Relaxed structures from a DFT study of these cases:
- MoO2Cl2 adsorbed on a full inhibitor layer of butanoic acid (bound by nPrCOOH → C4H7O* + O* + ½ H2; 3.9 per nm²) on bare Mo(110)
- the reaction [O]* + MoO2Cl2 → Cl* + [O]MoO2Cl* at a full inhibitor layer of butanoic acid (bound by nPrCOOH → C4H7O* + O* + ½ H2; 3.9 per nm²) on bare Mo(110)
- the reaction MoO2Cl2 → MoO2Cl* + Cl* at a full inhibitor layer of butanoic acid (bound by nPrCOOH → C4H7O* + O* + ½ H2; 3.9 per nm²) on bare Mo(110)
- the reaction MoO2Cl2 → MoOCl2* + O* at a full inhibitor layer of butanoic acid (bound by nPrCOOH → C4H7O* + O* + ½ H2; 3.9 per nm²) on bare Mo(110)
- the reaction MoO2Cl2 → MoO2Cl2* (between the inhibitors) at a full inhibitor layer of butanoic acid (bound by nPrCOOH → C4H7O* + O* + ½ H2; 3.9 per nm²) on bare Mo(110)
- MoO2Cl2 adsorbed on a full inhibitor layer of butanoic acid (bound by nPrCOOH → C4H7O* + O* + ½ H2; 3.9 per nm²), less one molecule per cell, on bare Mo(110)
- the reaction MoO2Cl2 → MoO2Cl* + Cl* at a full inhibitor layer of butanoic acid (bound by nPrCOOH → C4H7O* + O* + ½ H2; 3.9 per nm²), less one molecule per cell, on bare Mo(110)

They can include metastable forms and reference structures, such as a clean host or a free molecule. Learned potentials proposed many of the starting structures, and made any amorphous part.

A slab (C20H35Mo88O10), relaxed in r2SCAN+rVV10 with the first 44 atoms held:
153
Lattice="12.9631 0 0 -6.1003 11.8623 0 0 0 25" pbc="T T F"
Mo 6.482 0 6
Mo 9.15 0.539 6
Mo 11.819 1.078 6
Mo 1.525 1.618 6
Mo 4.194 2.157 6
Mo 6.863 2.696 6
Mo 9.532 3.235 6
Mo -0.762 3.774 6
Mo 1.906 4.314 6
Mo 4.575 4.853 6
Mo 7.244 5.392 6
Mo -3.05 5.931 6
Mo -0.381 6.47 6
Mo 2.288 7.01 6
Mo 4.957 7.549 6
Mo 7.625 8.088 6
Mo -2.669 8.627 6
Mo 0 9.166 6
Mo 2.669 9.706 6
Mo 5.338 10.245 6
Mo -4.957 10.784 6
Mo -2.288 11.323 6
Mo 0 0 8.223
Mo 2.669 0.539 8.223
Mo 5.338 1.078 8.223
Mo 8.007 1.618 8.223
Mo 10.676 2.157 8.223
Mo 0.381 2.696 8.223
Mo 3.05 3.235 8.223
Mo 5.719 3.774 8.223
Mo 8.388 4.314 8.223
Mo -1.906 4.853 8.223
Mo 0.763 5.392 8.223
Mo 3.431 5.931 8.223
Mo 6.1 6.47 8.223
Mo 8.769 7.01 8.223
Mo -1.525 7.549 8.223
Mo 1.144 8.088 8.223
Mo 3.813 8.627 8.223
Mo 6.482 9.166 8.223
Mo -3.813 9.706 8.223
Mo -1.144 10.245 8.223
Mo 1.525 10.784 8.223
Mo 4.194 11.323 8.223
Mo 9.131 0.538 10.441
Mo 4.193 2.158 10.373
Mo 2.329 6.972 10.401
Mo 7.63 8.109 10.44
Mo 2.676 9.657 10.426
Mo 11.801 1.093 10.483
Mo 1.538 1.626 10.451
Mo 6.861 2.692 10.458
Mo 9.534 3.26 10.45
Mo -0.762 3.771 10.471
Mo 1.912 4.307 10.463
Mo 4.591 4.828 10.467
Mo 7.261 5.414 10.484
Mo -3.035 5.955 10.48
Mo -0.376 6.49 10.488
Mo 4.984 7.55 10.462
Mo -2.635 8.647 10.48
Mo -0.015 9.176 10.481
Mo 5.358 10.276 10.486
Mo -4.949 10.783 10.486
Mo -2.272 11.348 10.472
Mo 0.385 11.859 10.459
Mo 2.646 0.603 12.597
Mo 5.293 1.144 12.625
Mo 8.002 1.643 12.608
Mo 3.071 3.264 12.627
Mo 5.659 3.745 12.58
Mo 0.778 5.442 12.589
Mo 6.178 6.502 12.631
Mo 8.86 7.109 12.632
Mo 3.831 8.635 12.561
Mo -3.833 9.778 12.609
Mo 1.557 10.782 12.642
Mo 0.036 0.214 12.721
Mo 10.655 2.113 12.655
Mo 0.371 2.788 12.669
Mo 8.362 4.291 12.665
Mo -1.859 4.884 12.7
Mo 3.364 5.988 12.708
Mo 1.189 8.031 12.665
Mo 6.497 9.127 12.704
Mo 4.147 11.274 12.679
Mo -1.552 7.593 12.775
Mo -1.107 10.315 12.771
O 6.751 4.913 13.791
O 4.94 9.742 13.822
O 11.364 0.598 13.87
O -1.22 3.292 13.87
O 2.836 7.564 13.9
C 6.939 0.271 14.106
O 9.448 5.458 14.072
O 7.611 10.369 14.126
O 1.536 3.745 14.164
C 2.468 4.769 14.234
C -4.381 11.362 14.179
O 5.575 0.009 14.328
C -2.593 6.494 14.302
C 0.347 9.063 14.265
O -1.029 8.972 14.375
H 8.135 2.072 14.598
C 7.591 1.187 15.109
H 2.063 9.622 15.401
H 3.19 11.77 15.449
H 3.014 0.484 15.548
C 1.014 9.367 15.578
C -3.988 11.72 15.584
H 6.811 1.711 15.677
H 4.645 3.779 15.664
C 2.886 5.011 15.66
H 3.449 5.946 15.72
H 0.758 1.512 15.809
C -2.428 6.666 15.785
H 10.098 2.205 15.897
H 1.232 7.267 15.944
C 8.662 0.592 16.029
H -0.604 5.546 15.976
H -1.955 7.627 15.986
H 3.172 2.917 16.079
H -2.048 4.567 16.095
H 0.526 10.227 16.051
H -3.708 10.795 16.107
C 3.713 3.857 16.235
H -3.431 6.683 16.231
C 0.993 0.581 16.338
H 1.975 5.139 16.261
H -6.014 11.832 16.301
C -1.614 5.522 16.401
C 0.957 8.155 16.517
C 9.53 1.668 16.663
H 2.065 11.853 16.796
H -0.071 8.014 16.857
H 8.928 2.396 17.213
H 10.25 1.23 17.356
H 2.926 8.418 17.369
C 4.013 4.054 17.714
C 1.891 8.316 17.706
C 1.378 0.878 17.78
H 2.285 1.486 17.829
H 4.554 4.989 17.881
C -1.555 5.603 17.919
H 4.624 3.239 18.105
H 0.585 1.421 18.296
H 3.092 4.094 18.301
H -0.954 4.791 18.332
H -1.117 6.546 18.254
H 1.642 9.205 18.291
H -4.531 11.819 18.335
H -2.556 5.532 18.353
H 1.838 7.453 18.373

A slab (C20Cl2H35Mo89O12, net moment 1 μB), relaxed in r2SCAN+rVV10 with the first 44 atoms held:
158
Lattice="12.9631 0 0 -6.1003 11.8623 0 0 0 25" pbc="T T F"
Mo 6.482 0 6
Mo 9.15 0.539 6
Mo 11.819 1.078 6
Mo 1.525 1.618 6
Mo 4.194 2.157 6
Mo 6.863 2.696 6
Mo 9.532 3.235 6
Mo -0.762 3.774 6
Mo 1.906 4.314 6
Mo 4.575 4.853 6
Mo 7.244 5.392 6
Mo -3.05 5.931 6
Mo -0.381 6.47 6
Mo 2.288 7.01 6
Mo 4.957 7.549 6
Mo 7.625 8.088 6
Mo -2.669 8.627 6
Mo 0 9.166 6
Mo 2.669 9.706 6
Mo 5.338 10.245 6
Mo -4.957 10.784 6
Mo -2.288 11.323 6
Mo 0 0 8.223
Mo 2.669 0.539 8.223
Mo 5.338 1.078 8.223
Mo 8.007 1.618 8.223
Mo 10.676 2.157 8.223
Mo 0.381 2.696 8.223
Mo 3.05 3.235 8.223
Mo 5.719 3.774 8.223
Mo 8.388 4.314 8.223
Mo -1.906 4.853 8.223
Mo 0.763 5.392 8.223
Mo 3.431 5.931 8.223
Mo 6.1 6.47 8.223
Mo 8.769 7.01 8.223
Mo -1.525 7.549 8.223
Mo 1.144 8.088 8.223
Mo 3.813 8.627 8.223
Mo 6.482 9.166 8.223
Mo -3.813 9.706 8.223
Mo -1.144 10.245 8.223
Mo 1.525 10.784 8.223
Mo 4.194 11.323 8.223
Mo 9.129 0.541 10.435
Mo 4.206 2.141 10.358
Mo -0.746 3.753 10.445
Mo 4.59 4.821 10.439
Mo 2.319 6.97 10.401
Mo 4.965 7.56 10.448
Mo 2.669 9.654 10.426
Mo 11.815 1.088 10.492
Mo 1.547 1.621 10.463
Mo 6.869 2.702 10.476
Mo 9.532 3.255 10.457
Mo 1.901 4.311 10.452
Mo 7.264 5.416 10.518
Mo -3.046 5.948 10.462
Mo -0.385 6.486 10.465
Mo 7.625 8.109 10.466
Mo -2.633 8.634 10.482
Mo -0.011 9.17 10.477
Mo 5.342 10.281 10.469
Mo -4.949 10.784 10.489
Mo -2.268 11.341 10.472
Mo 0.392 11.851 10.465
Mo 2.633 0.643 12.615
Mo 5.278 1.133 12.633
Mo 7.988 1.646 12.633
Mo 10.629 2.1 12.647
Mo 3.126 3.24 12.592
Mo 5.658 3.755 12.591
Mo -1.886 4.831 12.648
Mo 0.775 5.446 12.621
Mo 6.076 6.483 12.613
Mo 3.804 8.607 12.576
Mo -3.771 9.825 12.609
Mo 1.585 10.782 12.639
Mo 0.051 0.155 12.716
Mo 0.375 2.798 12.731
Mo 8.346 4.305 12.743
Mo 3.387 5.956 12.656
Mo 8.892 7.098 12.721
Mo -1.616 7.576 12.734
Mo 1.132 8.053 12.675
Mo 6.501 9.127 12.73
Mo 4.153 11.256 12.661
Mo -1.103 10.282 12.779
O 11.366 0.579 13.847
O -1.255 3.263 13.838
O 4.901 9.721 13.824
O 6.67 4.968 13.945
O 2.767 7.496 13.855
O 7.224 7.582 13.908
C 6.95 0.261 14.102
C 2.325 4.443 14.138
O -5.291 10.332 14.112
C -4.372 11.366 14.203
O 0.955 4.199 14.263
C -2.533 6.036 14.268
C 0.213 8.93 14.324
O -0.512 11.813 14.294
O 9.019 5.709 14.378
O -1.15 8.901 14.397
H 8.144 2.034 14.641
C 7.575 1.153 15.136
H 3.939 5.223 15.305
H -0.77 6.312 15.36
H 1.934 9.568 15.411
C 2.946 4.792 15.459
H 3.16 11.719 15.5
H 2.957 0.533 15.576
Mo 7.345 6.087 15.647
C -1.832 6.177 15.589
C 0.888 9.317 15.612
C -3.983 11.692 15.614
H 6.793 1.682 15.693
H 0.558 1.292 15.918
H 3.701 2.82 15.854
H 6.131 11.023 15.939
H 10.071 2.129 16.014
H -1.678 4.068 15.972
H 2.342 5.561 15.958
H 0.394 10.207 16.021
C 8.617 0.534 16.073
H -2.161 7.083 16.105
H -3.612 10.77 16.084
Cl 5.319 7.076 16.164
H 1.195 7.269 16.173
C 3.079 3.564 16.368
C 0.974 0.427 16.452
H 2.09 3.116 16.498
C -1.979 4.966 16.515
O 7.406 4.752 16.642
C 0.849 8.19 16.65
C 9.46 1.601 16.752
H 9.937 4.839 16.801
Cl 8.448 7.736 16.839
C 6.727 11.307 16.807
H 1.991 11.785 16.812
H -0.184 8.022 16.963
H 7.134 10.392 17.242
H 8.836 2.339 17.262
H 1.425 0.817 17.369
H 10.136 1.159 17.483
H -0.063 5.218 17.495
H 2.768 8.64 17.547
H 6.052 11.756 17.538
H 4.692 4.337 17.596
C 3.69 3.921 17.715
C -1.12 5.132 17.761
C 1.727 8.51 17.85
H 3.083 4.667 18.236
H -1.4 6.028 18.32
H 1.401 9.429 18.344
H 3.763 3.041 18.358
H -1.228 4.274 18.428
H 1.69 7.706 18.587

A slab (C20Cl2H35Mo89O12), relaxed in r2SCAN+rVV10 with the first 44 atoms held:
158
Lattice="12.9631 0 0 -6.1003 11.8623 0 0 0 25" pbc="T T F"
Mo 6.482 0 6
Mo 9.15 0.539 6
Mo 11.819 1.078 6
Mo 1.525 1.618 6
Mo 4.194 2.157 6
Mo 6.863 2.696 6
Mo 9.532 3.235 6
Mo -0.762 3.774 6
Mo 1.906 4.314 6
Mo 4.575 4.853 6
Mo 7.244 5.392 6
Mo -3.05 5.931 6
Mo -0.381 6.47 6
Mo 2.288 7.01 6
Mo 4.957 7.549 6
Mo 7.625 8.088 6
Mo -2.669 8.627 6
Mo 0 9.166 6
Mo 2.669 9.706 6
Mo 5.338 10.245 6
Mo -4.957 10.784 6
Mo -2.288 11.323 6
Mo 0 0 8.223
Mo 2.669 0.539 8.223
Mo 5.338 1.078 8.223
Mo 8.007 1.618 8.223
Mo 10.676 2.157 8.223
Mo 0.381 2.696 8.223
Mo 3.05 3.235 8.223
Mo 5.719 3.774 8.223
Mo 8.388 4.314 8.223
Mo -1.906 4.853 8.223
Mo 0.763 5.392 8.223
Mo 3.431 5.931 8.223
Mo 6.1 6.47 8.223
Mo 8.769 7.01 8.223
Mo -1.525 7.549 8.223
Mo 1.144 8.088 8.223
Mo 3.813 8.627 8.223
Mo 6.482 9.166 8.223
Mo -3.813 9.706 8.223
Mo -1.144 10.245 8.223
Mo 1.525 10.784 8.223
Mo 4.194 11.323 8.223
Mo 4.208 2.15 10.335
Mo 9.12 0.53 10.423
Mo 6.867 2.695 10.442
Mo 9.537 3.261 10.426
Mo -0.746 3.762 10.449
Mo -3.015 5.944 10.445
Mo 2.315 6.961 10.393
Mo 2.667 9.65 10.426
Mo 11.799 1.106 10.465
Mo 1.543 1.63 10.472
Mo 1.918 4.323 10.468
Mo 4.613 4.859 10.464
Mo 7.301 5.419 10.507
Mo -0.362 6.499 10.487
Mo 4.987 7.532 10.474
Mo 7.639 8.103 10.498
Mo -2.652 8.653 10.532
Mo 0 9.195 10.466
Mo 5.333 10.265 10.474
Mo -4.96 10.807 10.485
Mo -2.291 11.337 10.488
Mo 0.378 11.853 10.456
Mo 5.678 3.742 12.544
Mo 2.666 0.596 12.616
Mo 5.301 1.135 12.616
Mo 7.994 1.628 12.583
Mo 10.625 2.113 12.606
Mo 3.085 3.254 12.591
Mo 8.355 4.332 12.64
Mo -1.877 4.872 12.623
Mo 0.842 5.396 12.636
Mo 3.818 8.619 12.554
Mo 6.442 9.249 12.622
Mo 1.555 10.761 12.647
Mo 4.133 11.306 12.638
Mo 0.01 0.244 12.696
Mo 3.458 5.954 12.721
Mo -1.5 7.602 12.691
Mo 1.213 8.072 12.692
Mo 0.347 2.851 12.755
Mo 8.828 7.171 12.759
Mo -3.814 9.778 12.797
Mo -1.122 10.331 12.787
Mo 6.174 6.547 12.864
O 11.334 0.626 13.833
O -1.327 3.304 13.831
O 6.78 4.767 13.814
O 4.852 9.77 13.783
O 1.881 6.575 13.878
O 7.409 10.577 14.048
C 6.955 0.294 14.098
O 9.524 5.473 14.05
C -2.319 6.31 14.21
C -4.454 11.439 14.214
O 5.588 0.043 14.33
C 0.369 9.123 14.275
C 2.244 3.729 14.415
O 0.959 4.064 14.418
O -1.004 8.957 14.35
O -4.066 8.458 14.479
H 8.182 2.085 14.556
Cl 4.635 6.687 14.876
C 7.622 1.218 15.086
Mo 7.276 7.69 15.09
H 2.047 9.734 15.432
H 3.214 11.793 15.437
H 6.855 1.767 15.646
C -1.921 6.448 15.646
C 0.994 9.488 15.597
H 2.83 0.476 15.72
H 3.969 3.805 15.653
H -0.882 6.777 15.661
C -4.214 11.783 15.652
H 0.633 1.673 15.759
C 2.889 3.676 15.773
H 10.123 2.243 15.872
C 8.691 0.625 16.01
H -1.48 4.379 16.038
O 7.662 6.31 15.952
H 0.5 10.379 16.001
H 12.765 0.171 16.113
H -2.511 7.265 16.085
H 2.749 2.654 16.153
H 1.179 7.415 16.157
H -4.068 10.842 16.201
C 0.736 0.713 16.281
H 2.331 5.67 16.336
H 9.847 4.86 16.473
C -2.072 5.18 16.488
C 9.564 1.698 16.639
C 0.913 8.361 16.635
Cl 6.297 9.194 16.573
H 8.189 0.034 16.781
C 2.324 4.674 16.784
H 1.278 4.427 16.984
H -0.117 8.27 16.986
H 8.968 2.422 17.201
H 10.291 1.253 17.321
H 2.891 8.658 17.476
C 0.947 0.939 17.771
C 1.849 8.627 17.806
H 4.166 4.982 17.881
C -1.621 5.43 17.921
H 1.893 1.45 17.97
H -0.576 5.751 17.956
C 3.135 4.674 18.071
H 0.145 1.55 18.191
H 1.621 9.584 18.284
H -5.137 11.85 18.308
H -2.224 6.21 18.393
H 3.16 3.68 18.525
H -1.713 4.525 18.525
H 1.759 7.849 18.566
H 2.712 5.363 18.805
